Relaxed structures from a DFT study of these cases:
- bulk tetragonal (P4mm) BaTiO3; stress-free
- bulk cubic perovskite LaNiO3; stress-free
- a shorted capacitor of tetragonal (P4mm) BaTiO3 (001) between LaO-ended LaNiO3(001) electrodes; 17 cation planes thick, ending in TiO2, cubic perovskite LaNiO3 strained to fit the film, abrupt single-domain model

They can include metastable forms, forms that only their symmetry keeps from distorting, and reference structures, such as a clean host or a free molecule. Many lattices were held, and may come from another functional. Learned potentials proposed many of the starting structures, and made any amorphous part.

A periodic stack of film and electrode (8 Ba, 4 La, 3 Ni, 36 O and 9 Ti atoms), relaxed in r2SCAN+rVV10 with its third lattice vector free:
60
Lattice="3.9652 0 0 0 3.9652 0 0 0 47.0841" pbc="T T T"
Ba 0 0 0.045
O 1.983 0 2.007
O 0 1.983 2.007
Ti 1.983 1.983 2.083
O 1.983 1.983 3.987
Ba 0 0 4.051
O 1.983 0 6.027
O 0 1.983 6.027
Ti 1.983 1.983 6.105
O 1.983 1.983 8.003
Ba 0 0 8.064
O 1.983 0 10.042
O 0 1.983 10.042
Ti 1.983 1.983 10.12
O 1.983 1.983 12.018
Ba 0 0 12.077
O 1.983 0 14.056
O 0 1.983 14.056
Ti 1.983 1.983 14.134
O 1.983 1.983 16.032
Ba 0 0 16.091
O 1.983 0 18.07
O 0 1.983 18.07
Ti 1.983 1.983 18.146
O 1.983 1.983 20.047
Ba 0 0 20.105
O 1.983 0 22.084
O 0 1.983 22.084
Ti 1.983 1.983 22.155
Ba 0 0 24.115
O 1.983 1.983 24.064
O 1.983 0 26.099
O 0 1.983 26.099
Ti 1.983 1.983 26.156
Ba 0 0 28.123
O 1.983 1.983 28.077
O 1.983 0 30.154
O 0 1.983 30.154
Ti 1.983 1.983 30.156
O 1.983 1.983 31.985
La 0 0 32.234
O 1.983 0 33.825
O 0 1.983 33.825
Ni 1.983 1.983 33.887
O 1.983 1.983 35.735
La 0 0 35.866
O 1.983 0 37.61
O 0 1.983 37.61
Ni 1.983 1.983 37.617
La 0 0 39.467
O 1.983 1.983 39.498
Ni 1.983 1.983 41.342
O 1.983 0 41.374
O 0 1.983 41.374
La 0 0 43.08
O 1.983 1.983 43.216
O 1.983 0 45.024
O 0 1.983 45.024
Ti 1.983 1.983 45.121
O 1.983 1.983 47.061
